Relaxed structures from a DFT study of these cases:
- Mo(CO)6 adsorbed on a full inhibitor layer of acetylacetone (enol) (bound by Hacac + OH* → C5H7O2* + H2O; 3.6 per nm²), less one molecule per cell, on amorphous Al2O3 with 7.2 OH per nm²
- the reaction [C5H7O2]* + Mo(CO)6 → [C5H7O2]Mo(CO)5* + CO at a full inhibitor layer of acetylacetone (enol) (bound by Hacac + OH* → C5H7O2* + H2O; 3.6 per nm²), less one molecule per cell, on amorphous Al2O3 with 7.2 OH per nm²
- the reaction Mo(CO)6 → Mo(CO)5* + CO at a full inhibitor layer of acetylacetone (enol) (bound by Hacac + OH* → C5H7O2* + H2O; 3.6 per nm²) on amorphous Al2O3 with 7.2 OH per nm²
- the reaction Mo(CO)6 → Mo(CO)5* + CO at a full inhibitor layer of acetylacetone (enol) (bound by Hacac + OH* → C5H7O2* + H2O; 3.6 per nm²), less one molecule per cell, on amorphous Al2O3 with 7.2 OH per nm²
- the reaction [C5H7O2]* + Mo(CO)6 → [C5H7O2]Mo(CO)5* + CO at a full inhibitor layer of acetylacetone (enol) (bound by Hacac + OH* → C5H7O2* + H2O; 3.6 per nm²) on amorphous Al2O3 with 7.2 OH per nm²
- Mo(CO)6 adsorbed on a full inhibitor layer of acetylacetone (enol) (bound by Hacac + OH* → C5H7O2* + H2O; 3.6 per nm²) on amorphous Al2O3 with 7.2 OH per nm²

They can include metastable forms and reference structures, such as a clean host or a free molecule. Learned potentials proposed many of the starting structures, and made any amorphous part.

A slab (Al36C26H38MoO71), relaxed in r2SCAN+rVV10 with the first 52 atoms held:
172
Lattice="10.3634 0 0 -0.0736 10.699 0 0 0 32.5" pbc="T T F"
H 0.559 4.656 6
H 9.607 0.713 6.199
H 5.632 10.403 6.731
O 0.467 5.129 6.829
O 9.748 10.666 6.761
H 9.216 6.821 7.071
O 5.081 10.394 7.52
H 5.85 3.325 7.611
H 1.074 0.032 7.696
O 8.667 6.339 7.703
O 9.895 2.857 7.856
O 7.309 9.059 7.923
O 7.394 1.112 8.008
O 5.21 2.731 8.013
O 2.407 3.369 8.13
Al 9.449 4.684 8.081
Al 1.776 5.05 8.104
O 2.843 6.349 8.106
Al 8.641 10.293 8.097
O 1.708 0.529 8.281
Al 1.059 2.227 8.485
Al 5.694 1.061 8.626
O 7.882 4.029 8.639
O 9.609 8.793 8.656
Al 8.473 2.212 8.85
Al 5.698 9.097 8.78
Al 8.071 7.672 8.858
O 3.776 9.044 9.201
Al 3.864 3.176 9.336
O 0.419 4.942 9.326
O 9.387 0.712 9.424
Al 3.141 7.388 9.432
O 4.031 1.361 9.509
O 6.329 7.542 9.528
Al 2.936 10.63 9.5
O 5.972 10.427 9.972
Al 6.879 4.149 10.114
O 0.801 2.328 10.245
O 5.134 4.168 10.174
Al 10.305 8.272 10.16
O 1.593 7.613 10.329
O 9.011 7.104 10.36
O 7.605 2.534 10.503
O 2.728 4.054 10.619
Al 0.226 0.58 10.739
O 4.096 6.629 10.674
Al 0.954 4.024 10.781
O 1.936 10.629 10.955
O 7.274 5.504 11.122
Al 5.875 6.843 11.183
O 9.971 9.604 11.252
Al 4.009 4.947 11.604
Al 5.902 10.12 11.648
Al 8.881 5.946 11.723
O 10.029 4.577 11.925
Al 8.027 1.828 12.09
Al 2.005 7.27 12.06
O 9.718 1.275 12.221
O 6.417 8.445 12.203
O 2.474 5.644 12.528
O 4.405 10.489 12.537
O 6.865 0.594 12.58
O 5.237 5.969 12.603
O 0.283 7.421 12.633
O 4.553 3.533 12.73
Al 2.549 10.415 12.69
Al 10.098 9.123 12.893
O 2.734 8.554 13.041
O 7.718 3.163 13.189
O 2.358 1.381 13.379
O 8.629 5.937 13.588
O 0.832 10.245 13.586
Al 6.053 3.296 13.749
Al 0.309 1.222 13.771
Al 3.538 2.565 13.82
Al 9.583 4.325 13.802
Al 7.12 8.453 13.886
O 0.377 2.979 14.041
O 8.877 8.55 14.009
Al 5.401 0.205 14.053
Al 2.295 5.314 14.252
Al 5.177 6.101 14.299
Al 10.02 7.008 14.39
O 5.103 1.881 14.485
H 1.218 3.255 14.506
O 0.592 5.504 14.541
O 2.74 3.754 14.8
O 3.519 6.554 14.784
O 6.522 7.113 14.833
O 6.702 9.952 14.763
O 6.038 4.657 14.867
Al 2.923 8.289 14.873
O 9.324 1.091 15.045
O 3.952 9.892 14.995
O 1.056 8.097 15.149
O 8.704 4.148 15.44
Al 7.555 5.577 15.368
H 0.636 8.884 15.543
Al 7.988 10.663 15.807
H 4.024 10.024 15.959
O 9.058 6.698 16.052
O 7.383 1.62 16.242
Al 8.973 2.568 16.172
O 9.487 9.742 16.522
O 0.394 2.512 16.737
O 3.238 8.3 16.707
H 6.723 1.77 16.921
H 2.843 3.19 16.911
H 2.931 5.679 17.017
H 1.143 7.212 17.012
H 0.866 5.492 17.072
O 6.796 5.722 17.11
H 1.488 10.556 17.086
H 4.631 5.881 17.332
C 9.494 6.558 17.28
O 7.088 10.039 17.419
C 0.576 6.446 17.527
C 3.635 6.136 17.702
C 9.874 10.088 17.704
C 0.969 2.83 17.833
C 3.488 7.627 17.767
C 2.455 2.795 17.853
C 0.968 10.138 17.948
H 2.815 1.763 17.95
O 8.502 2.986 17.994
H 1.368 9.136 18.112
C 7.288 6.106 18.208
O 3.841 10.526 18.306
C 8.637 6.435 18.352
H 0.802 6.42 18.59
C 7.615 10.187 18.566
H 2.836 3.367 18.697
H 3.517 5.697 18.692
C 8.991 10.37 18.738
H 1.268 0.039 18.828
C 0.259 3.168 18.99
C 9.231 3.172 19.02
C 3.619 8.26 18.994
C 3.684 9.673 19.189
H 9.058 6.502 19.345
H 5.713 7.027 19.258
O 5.309 2.678 19.379
C 6.394 6.181 19.401
H 5.774 5.289 19.478
H 6.03 0.228 19.65
H 9.39 10.597 19.717
H 6.185 9.202 19.775
C 6.718 10.155 19.758
H 0.808 3.389 19.894
H 3.639 7.638 19.879
H 7.663 4.016 20.194
C 8.512 3.349 20.325
H 6.961 6.338 20.316
C 4.846 2.938 20.387
H 8.118 2.375 20.634
C 3.535 10.12 20.634
H 3.848 0.479 20.717
H 7.269 10.283 20.689
H 2.5 9.966 20.956
H 9.166 3.725 21.111
O 2.33 5.82 21.19
H 4.173 9.544 21.309
C 3.006 4.977 21.56
O 1.458 1.656 22.018
C 2.428 2.256 22.075
Mo 4.123 3.406 22.27
C 5.757 4.605 22.583
O 6.658 5.273 22.798
C 5.159 1.779 22.975
O 5.731 0.865 23.35
C 3.532 3.856 24.176
O 3.218 4.112 25.244

A slab (Al36C26H38MoO71), relaxed in r2SCAN+rVV10 with the first 52 atoms held:
172
Lattice="10.3634 0 0 -0.0736 10.699 0 0 0 32.5" pbc="T T F"
H 0.559 4.656 6
H 9.607 0.713 6.199
H 5.632 10.403 6.731
O 0.467 5.129 6.829
O 9.748 10.666 6.761
H 9.216 6.821 7.071
O 5.081 10.394 7.52
H 5.85 3.325 7.611
H 1.074 0.032 7.696
O 8.667 6.339 7.703
O 9.895 2.857 7.856
O 7.309 9.059 7.923
O 7.394 1.112 8.008
O 5.21 2.731 8.013
O 2.407 3.369 8.13
Al 9.449 4.684 8.081
Al 1.776 5.05 8.104
O 2.843 6.349 8.106
Al 8.641 10.293 8.097
O 1.708 0.529 8.281
Al 1.059 2.227 8.485
Al 5.694 1.061 8.626
O 7.882 4.029 8.639
O 9.609 8.793 8.656
Al 8.473 2.212 8.85
Al 5.698 9.097 8.78
Al 8.071 7.672 8.858
O 3.776 9.044 9.201
Al 3.864 3.176 9.336
O 0.419 4.942 9.326
O 9.387 0.712 9.424
Al 3.141 7.388 9.432
O 4.031 1.361 9.509
O 6.329 7.542 9.528
Al 2.936 10.63 9.5
O 5.972 10.427 9.972
Al 6.879 4.149 10.114
O 0.801 2.328 10.245
O 5.134 4.168 10.174
Al 10.305 8.272 10.16
O 1.593 7.613 10.329
O 9.011 7.104 10.36
O 7.605 2.534 10.503
O 2.728 4.054 10.619
Al 0.226 0.58 10.739
O 4.096 6.629 10.674
Al 0.954 4.024 10.781
O 1.936 10.629 10.955
O 7.274 5.504 11.122
Al 5.875 6.843 11.183
O 9.971 9.604 11.252
Al 4.009 4.947 11.604
Al 5.901 10.114 11.646
Al 8.881 5.947 11.727
O 10.034 4.583 11.928
Al 8.029 1.827 12.088
Al 2.005 7.275 12.066
O 9.72 1.276 12.215
O 6.424 8.444 12.208
O 2.473 5.648 12.532
O 4.407 10.488 12.537
O 6.861 0.594 12.577
O 5.235 5.968 12.599
O 0.284 7.423 12.645
O 4.553 3.524 12.716
Al 2.55 10.412 12.689
Al 10.097 9.123 12.895
O 2.732 8.559 13.051
O 7.717 3.163 13.179
O 2.367 1.374 13.386
O 8.634 5.938 13.597
O 0.83 10.246 13.586
Al 6.054 3.298 13.729
Al 0.309 1.224 13.767
Al 3.545 2.563 13.815
Al 9.594 4.329 13.805
Al 7.124 8.456 13.896
Al 5.429 0.213 14.035
O 0.391 2.984 14.028
O 8.883 8.552 14.024
Al 2.296 5.322 14.255
Al 5.179 6.109 14.294
Al 10.021 7.012 14.411
O 5.116 1.883 14.481
H 1.233 3.255 14.493
O 0.596 5.512 14.566
O 2.751 3.759 14.789
O 6.035 4.657 14.84
O 3.524 6.569 14.78
O 6.522 7.115 14.835
O 6.722 9.966 14.764
Al 2.93 8.291 14.893
O 9.311 1.1 15.015
O 3.996 9.859 14.998
O 1.066 8.101 15.172
O 8.709 4.134 15.432
Al 7.55 5.56 15.363
H 0.648 8.899 15.549
Al 8.018 10.654 15.818
H 4.133 9.943 15.956
O 9.017 6.698 16.075
Al 9.012 2.562 16.174
O 7.445 1.59 16.344
O 9.548 9.781 16.515
O 0.448 2.445 16.699
O 3.259 8.319 16.771
H 2.943 3.086 16.853
H 2.76 5.662 16.85
H 1.029 7.3 17.048
H 6.835 1.737 17.069
O 6.748 5.629 17.079
H 1.546 10.489 17.119
H 4.466 5.77 17.196
C 9.38 6.65 17.332
H 0.773 5.608 17.417
O 7.128 9.931 17.393
C 3.475 6.036 17.573
C 0.449 6.625 17.663
C 9.912 10.075 17.719
H 2.84 1.586 17.787
C 2.546 2.641 17.769
C 1.062 2.764 17.774
C 3.379 7.526 17.774
O 8.61 3.044 17.993
C 1.002 10.13 17.992
C 7.178 6.043 18.192
H 1.386 9.138 18.23
C 8.48 6.512 18.369
H 3.32 5.519 18.519
H 2.976 3.123 18.646
C 7.641 10.021 18.553
H 0.625 6.79 18.724
H 1.292 0.069 18.846
C 9.004 10.275 18.752
C 0.397 3.176 18.931
O 5.611 2.307 18.992
C 9.368 3.226 18.996
O 3.702 10.338 19.049
C 3.451 7.957 19.094
H 5.498 6.761 19.247
H 5.724 5.028 19.377
C 6.256 5.979 19.363
H 8.854 6.641 19.375
H 6.325 8.804 19.663
C 3.616 9.261 19.652
C 6.751 9.808 19.729
H 9.385 10.448 19.749
H 5.901 10.49 19.68
H 0.972 3.392 19.819
H 3.437 7.162 19.826
C 5.165 2.505 20.022
H 7.796 4.043 20.182
C 8.691 3.44 20.316
H 6.78 6.143 20.303
H 8.376 2.463 20.7
H 7.284 9.914 20.672
H 9.349 3.901 21.052
O 2.544 5.298 21.122
C 3.716 9.242 21.174
O 1.815 1.055 21.308
C 3.236 4.418 21.361
C 2.776 1.637 21.498
H 4.333 8.413 21.527
H 4.13 10.179 21.532
H 2.719 9.113 21.605
Mo 4.405 2.836 21.923
C 5.899 4.145 22.407
C 5.6 1.311 22.615
O 6.708 4.891 22.719
O 6.294 0.509 23.037
C 3.678 3.042 23.822
O 3.27 3.146 24.884

A slab (Al36C20H38O65), relaxed in r2SCAN+rVV10 with the first 52 atoms held:
159
Lattice="10.3634 0 0 -0.0736 10.699 0 0 0 30" pbc="T T F"
H 0.559 4.656 6
H 9.607 0.713 6.199
H 5.632 10.403 6.731
O 0.467 5.129 6.829
O 9.748 10.666 6.761
H 9.216 6.821 7.071
O 5.081 10.394 7.52
H 5.85 3.325 7.611
H 1.074 0.032 7.696
O 8.667 6.339 7.703
O 9.895 2.857 7.856
O 7.309 9.059 7.923
O 7.394 1.112 8.008
O 5.21 2.731 8.013
O 2.407 3.369 8.13
Al 9.449 4.684 8.081
Al 1.776 5.05 8.104
O 2.843 6.349 8.106
Al 8.641 10.293 8.097
O 1.708 0.529 8.281
Al 1.059 2.227 8.485
Al 5.694 1.061 8.626
O 7.882 4.029 8.639
O 9.609 8.793 8.656
Al 8.473 2.212 8.85
Al 5.698 9.097 8.78
Al 8.071 7.672 8.858
O 3.776 9.044 9.201
Al 3.864 3.176 9.336
O 0.419 4.942 9.326
O 9.387 0.712 9.424
Al 3.141 7.388 9.432
O 4.031 1.361 9.509
O 6.329 7.542 9.528
Al 2.936 10.63 9.5
O 5.972 10.427 9.972
Al 6.879 4.149 10.114
O 0.801 2.328 10.245
O 5.134 4.168 10.174
Al 10.305 8.272 10.16
O 1.593 7.613 10.329
O 9.011 7.104 10.36
O 7.605 2.534 10.503
O 2.728 4.054 10.619
Al 0.226 0.58 10.739
O 4.096 6.629 10.674
Al 0.954 4.024 10.781
O 1.936 10.629 10.955
O 7.274 5.504 11.122
Al 5.875 6.843 11.183
O 9.971 9.604 11.252
Al 4.009 4.947 11.604
Al 5.907 10.122 11.65
Al 8.882 5.947 11.722
O 10.028 4.577 11.923
Al 8.034 1.827 12.087
Al 2.003 7.265 12.059
O 9.725 1.275 12.222
O 6.417 8.442 12.204
O 2.475 5.644 12.535
O 4.408 10.49 12.534
O 6.874 0.593 12.579
O 5.234 5.971 12.605
O 0.279 7.414 12.629
O 4.556 3.528 12.725
Al 2.554 10.411 12.689
Al 10.099 9.118 12.892
O 2.736 8.549 13.036
O 7.729 3.162 13.189
O 2.357 1.379 13.381
O 8.624 5.933 13.59
O 0.836 10.24 13.583
Al 6.057 3.288 13.741
Al 0.329 1.224 13.765
Al 3.54 2.566 13.82
Al 9.574 4.317 13.798
Al 7.116 8.444 13.886
O 0.381 2.983 14.029
O 8.874 8.544 14.005
Al 5.392 0.196 14.061
Al 2.292 5.317 14.26
Al 5.171 6.095 14.303
Al 10.016 7.003 14.39
O 5.105 1.878 14.481
H 1.214 3.261 14.505
O 0.587 5.501 14.547
O 2.746 3.757 14.8
O 3.519 6.553 14.803
O 6.519 7.106 14.84
O 6.704 9.946 14.761
O 6.036 4.649 14.858
Al 2.918 8.292 14.868
O 3.946 9.897 14.988
O 9.355 1.094 15.054
O 1.051 8.09 15.136
O 8.702 4.143 15.444
Al 7.549 5.568 15.366
H 0.626 8.883 15.515
Al 8.006 10.656 15.785
H 3.998 10.065 15.955
O 9.042 6.694 16.063
O 7.392 1.61 16.212
Al 8.989 2.564 16.17
O 9.516 9.717 16.465
O 0.42 2.576 16.726
O 3.2 8.324 16.695
H 6.702 1.747 16.865
H 2.841 3.399 16.943
H 1.503 10.595 16.88
H 0.899 5.577 17.035
O 6.784 5.66 17.113
H 1.1 7.305 17.063
H 2.926 5.802 17.211
C 9.477 6.546 17.289
O 7.151 10.026 17.42
H 4.633 5.989 17.473
C 0.564 6.491 17.537
C 9.94 10.1 17.621
H 2.87 1.85 17.75
C 0.995 2.862 17.831
C 2.483 2.873 17.832
C 3.53 7.774 17.798
C 1.037 10.232 17.796
C 3.652 6.282 17.855
O 3.988 10.67 17.883
O 8.523 2.917 18.002
H 1.488 9.268 18.034
C 7.293 5.976 18.224
C 8.631 6.35 18.361
H 1.337 0.217 18.611
H 0.784 6.422 18.599
C 7.71 10.158 18.551
H 2.881 3.318 18.744
C 9.088 10.352 18.687
H 3.551 5.91 18.874
C 3.742 8.552 18.93
C 3.823 9.982 18.901
C 0.279 3.118 19.006
C 9.25 3.073 19.034
H 5.795 5.026 19.421
C 6.429 5.912 19.445
H 9.064 6.381 19.35
H 5.772 6.787 19.441
H 6.171 9.265 19.702
H 9.514 10.594 19.652
H 6.294 0.315 19.783
C 6.847 10.119 19.768
H 0.822 3.303 19.923
H 3.804 8.055 19.891
H 4.114 1.009 20.172
H 7.541 3.578 20.215
C 3.656 10.691 20.236
C 8.529 3.143 20.349
H 7.025 5.933 20.356
H 2.661 0.045 20.471
H 8.39 2.12 20.716
H 7.433 10.071 20.684
H 9.093 3.695 21.1
H 4.139 10.155 21.055

A slab (Al36C26H38MoO71), relaxed in r2SCAN+rVV10 with the first 52 atoms held:
172
Lattice="10.3634 0 0 -0.0736 10.699 0 0 0 32.5" pbc="T T F"
H 0.559 4.656 6
H 9.607 0.713 6.199
H 5.632 10.403 6.731
O 0.467 5.129 6.829
O 9.748 10.666 6.761
H 9.216 6.821 7.071
O 5.081 10.394 7.52
H 5.85 3.325 7.611
H 1.074 0.032 7.696
O 8.667 6.339 7.703
O 9.895 2.857 7.856
O 7.309 9.059 7.923
O 7.394 1.112 8.008
O 5.21 2.731 8.013
O 2.407 3.369 8.13
Al 9.449 4.684 8.081
Al 1.776 5.05 8.104
O 2.843 6.349 8.106
Al 8.641 10.293 8.097
O 1.708 0.529 8.281
Al 1.059 2.227 8.485
Al 5.694 1.061 8.626
O 7.882 4.029 8.639
O 9.609 8.793 8.656
Al 8.473 2.212 8.85
Al 5.698 9.097 8.78
Al 8.071 7.672 8.858
O 3.776 9.044 9.201
Al 3.864 3.176 9.336
O 0.419 4.942 9.326
O 9.387 0.712 9.424
Al 3.141 7.388 9.432
O 4.031 1.361 9.509
O 6.329 7.542 9.528
Al 2.936 10.63 9.5
O 5.972 10.427 9.972
Al 6.879 4.149 10.114
O 0.801 2.328 10.245
O 5.134 4.168 10.174
Al 10.305 8.272 10.16
O 1.593 7.613 10.329
O 9.011 7.104 10.36
O 7.605 2.534 10.503
O 2.728 4.054 10.619
Al 0.226 0.58 10.739
O 4.096 6.629 10.674
Al 0.954 4.024 10.781
O 1.936 10.629 10.955
O 7.274 5.504 11.122
Al 5.875 6.843 11.183
O 9.971 9.604 11.252
Al 4.009 4.947 11.604
Al 5.917 10.137 11.648
Al 8.9 5.939 11.75
O 10.024 4.546 11.956
Al 8.061 1.838 12.091
Al 1.982 7.246 12.073
O 9.745 1.281 12.203
O 6.407 8.458 12.204
O 2.452 5.617 12.547
O 4.389 10.472 12.513
O 6.871 0.63 12.559
O 5.232 5.97 12.596
O 0.239 7.386 12.629
O 4.572 3.534 12.719
Al 2.541 10.353 12.665
Al 10.033 9.107 12.881
O 2.77 8.497 13.044
O 7.788 3.143 13.282
O 2.335 1.343 13.357
O 0.886 10.147 13.526
Al 3.502 2.563 13.748
O 8.596 5.886 13.653
Al 0.305 1.131 13.767
Al 6.065 3.28 13.761
Al 9.473 4.223 13.898
Al 7.077 8.482 13.895
Al 5.282 0.174 14.049
O 8.829 8.498 13.983
O 0.27 2.878 14.184
Al 2.247 5.278 14.276
Al 5.153 6.094 14.285
O 5.051 1.863 14.44
Al 9.998 6.99 14.42
H 1.144 3.19 14.547
O 0.553 5.479 14.619
O 2.698 3.7 14.777
O 6.056 4.671 14.84
O 3.5 6.508 14.796
O 6.455 7.152 14.844
O 6.598 9.988 14.75
O 9.413 0.532 14.854
Al 2.917 8.221 14.912
H 0.807 9.027 14.986
O 3.894 9.847 15.002
O 1.062 8.091 15.117
Al 7.526 5.675 15.389
Al 7.966 0.21 15.602
O 8.694 4.291 15.657
H 2.466 1.196 15.994
H 3.989 9.962 15.963
O 8.966 6.891 16.094
O 7.105 1.703 16.187
H 1.159 0.119 16.473
H 4.371 2.739 16.643
O 3.21 8.297 16.803
C 1.889 0.834 16.855
O 0.027 2.233 16.883
H 4.352 5.806 16.943
C 6.131 1.609 17.04
H 5.76 3.724 16.983
H 2.606 5.629 17.027
Al 9.352 3.644 17.118
O 6.75 5.675 17.102
O 7.826 10.023 17.195
C 5.264 2.8 17.273
H 0.961 7.427 17.292
H 0.014 8.895 17.324
C 1.172 2.003 17.412
C 9.236 7.112 17.357
H 2.565 0.361 17.565
C 3.479 6.016 17.557
C 0.079 7.883 17.726
C 5.915 0.476 17.805
C 3.345 7.495 17.814
O 0.203 4.602 18.031
C 6.792 10.161 17.951
C 7.207 6.025 18.235
H 4.924 2.83 18.309
H 7.347 3.218 18.272
C 1.706 2.819 18.419
C 8.434 6.662 18.389
H 5.079 0.471 18.49
O 8.283 3.263 18.471
H 3.587 5.465 18.485
C 1.148 4.056 18.729
H 0.178 7.943 18.805
H 5.864 8.475 18.785
H 2.559 2.46 18.978
C 3.353 7.887 19.142
C 6.604 9.224 19.088
O 3.25 10.262 19.134
H 5.443 6.381 19.335
C 6.347 5.776 19.428
H 8.77 6.873 19.393
H 7.53 8.733 19.353
H 6.032 4.731 19.464
H 1.704 5.907 19.603
C 3.24 9.188 19.743
O 9.567 10.226 19.695
C 9.108 0.52 19.912
C 1.586 4.866 19.9
H 3.43 7.078 19.857
H 6.178 9.746 19.947
H 2.492 4.485 20.367
H 6.848 6.039 20.355
C 6.47 2.047 20.635
Mo 8.501 2.339 20.62
H 0.781 4.844 20.639
O 5.359 1.837 20.837
C 0.101 2.38 21.125
C 3.124 9.201 21.253
C 8.384 4.162 21.515
O 1.14 2.266 21.601
H 2.203 8.701 21.566
H 3.117 10.227 21.613
H 3.95 8.652 21.712
O 8.446 5.149 22.099
C 8.368 1.517 22.384
O 8.271 1.024 23.422
O 4.232 3.073 25.935
C 3.487 3.028 26.777

A slab (Al36C25H38MoO70), relaxed in r2SCAN+rVV10 with the first 52 atoms held:
170
Lattice="10.3634 0 0 -0.0736 10.699 0 0 0 32.5" pbc="T T F"
H 0.559 4.656 6
H 9.607 0.713 6.199
H 5.632 10.403 6.731
O 0.467 5.129 6.829
O 9.748 10.666 6.761
H 9.216 6.821 7.071
O 5.081 10.394 7.52
H 5.85 3.325 7.611
H 1.074 0.032 7.696
O 8.667 6.339 7.703
O 9.895 2.857 7.856
O 7.309 9.059 7.923
O 7.394 1.112 8.008
O 5.21 2.731 8.013
O 2.407 3.369 8.13
Al 9.449 4.684 8.081
Al 1.776 5.05 8.104
O 2.843 6.349 8.106
Al 8.641 10.293 8.097
O 1.708 0.529 8.281
Al 1.059 2.227 8.485
Al 5.694 1.061 8.626
O 7.882 4.029 8.639
O 9.609 8.793 8.656
Al 8.473 2.212 8.85
Al 5.698 9.097 8.78
Al 8.071 7.672 8.858
O 3.776 9.044 9.201
Al 3.864 3.176 9.336
O 0.419 4.942 9.326
O 9.387 0.712 9.424
Al 3.141 7.388 9.432
O 4.031 1.361 9.509
O 6.329 7.542 9.528
Al 2.936 10.63 9.5
O 5.972 10.427 9.972
Al 6.879 4.149 10.114
O 0.801 2.328 10.245
O 5.134 4.168 10.174
Al 10.305 8.272 10.16
O 1.593 7.613 10.329
O 9.011 7.104 10.36
O 7.605 2.534 10.503
O 2.728 4.054 10.619
Al 0.226 0.58 10.739
O 4.096 6.629 10.674
Al 0.954 4.024 10.781
O 1.936 10.629 10.955
O 7.274 5.504 11.122
Al 5.875 6.843 11.183
O 9.971 9.604 11.252
Al 4.009 4.947 11.604
Al 5.916 10.137 11.648
Al 8.899 5.939 11.751
O 10.024 4.546 11.956
Al 8.061 1.838 12.092
Al 1.982 7.246 12.073
O 9.746 1.281 12.203
O 6.407 8.459 12.205
O 2.452 5.618 12.547
O 4.389 10.473 12.513
O 6.871 0.629 12.559
O 5.233 5.97 12.596
O 0.239 7.387 12.628
O 4.572 3.534 12.72
Al 2.541 10.352 12.665
Al 10.03 9.107 12.88
O 2.771 8.497 13.044
O 7.787 3.143 13.282
O 2.333 1.342 13.357
O 0.885 10.145 13.528
Al 3.501 2.561 13.748
O 8.597 5.887 13.653
Al 0.306 1.132 13.768
Al 6.064 3.28 13.762
Al 9.475 4.224 13.898
Al 7.077 8.483 13.896
Al 5.282 0.174 14.05
O 8.829 8.499 13.983
O 0.27 2.879 14.184
Al 2.247 5.278 14.276
Al 5.155 6.093 14.285
O 5.049 1.863 14.441
Al 10.001 6.991 14.42
H 1.145 3.19 14.548
O 0.553 5.479 14.618
O 2.698 3.7 14.778
O 6.057 4.671 14.841
O 3.502 6.507 14.795
O 6.456 7.152 14.844
O 6.598 9.988 14.751
O 9.413 0.534 14.854
Al 2.92 8.219 14.914
H 0.82 9.029 14.957
O 3.895 9.846 15.003
O 1.066 8.093 15.114
Al 7.528 5.676 15.389
Al 7.966 0.212 15.603
O 8.696 4.292 15.655
H 3.99 9.959 15.964
H 2.538 1.216 16.054
O 8.97 6.893 16.092
O 7.105 1.705 16.186
H 1.175 0.156 16.411
H 4.373 2.747 16.648
O 3.213 8.293 16.803
C 1.896 0.84 16.86
O 0.028 2.234 16.885
H 4.351 5.799 16.941
C 6.133 1.614 17.042
H 5.766 3.73 16.982
H 2.605 5.626 17.023
Al 9.352 3.646 17.116
O 6.757 5.676 17.103
O 7.825 10.026 17.198
C 5.269 2.807 17.274
H 0.962 7.442 17.298
H 0.014 8.909 17.302
C 1.173 2.006 17.415
C 9.238 7.124 17.354
H 2.52 0.329 17.593
C 3.479 6.011 17.554
C 0.076 7.903 17.72
C 5.916 0.484 17.81
C 3.347 7.49 17.813
O 0.202 4.607 18.027
C 6.792 10.166 17.955
C 7.212 6.034 18.236
H 4.933 2.841 18.311
H 7.347 3.23 18.274
C 1.703 2.825 18.424
C 8.436 6.677 18.388
H 5.082 0.481 18.496
O 8.284 3.267 18.47
H 3.584 5.458 18.482
C 1.145 4.062 18.729
H 0.169 7.978 18.798
H 5.882 8.465 18.78
H 2.556 2.468 18.985
C 3.357 7.88 19.142
C 6.603 9.229 19.091
O 3.254 10.255 19.136
H 5.43 6.358 19.315
C 6.352 5.787 19.429
H 8.769 6.896 19.391
H 7.534 8.754 19.369
H 6.072 4.733 19.488
H 1.699 5.916 19.597
C 3.25 9.181 19.744
O 9.564 10.237 19.709
C 9.104 0.531 19.925
C 1.581 4.876 19.897
H 3.436 7.07 19.856
H 6.157 9.745 19.942
H 2.486 4.497 20.368
H 6.838 6.087 20.352
C 6.468 2.06 20.642
Mo 8.498 2.354 20.624
H 0.775 4.857 20.636
O 5.359 1.851 20.853
C 0.098 2.397 21.133
C 3.151 9.192 21.255
C 8.387 4.187 21.498
O 1.135 2.285 21.615
H 2.246 8.671 21.581
H 3.127 10.218 21.615
H 3.996 8.663 21.703
O 8.451 5.182 22.069
C 8.358 1.548 22.395
O 8.255 1.063 23.436
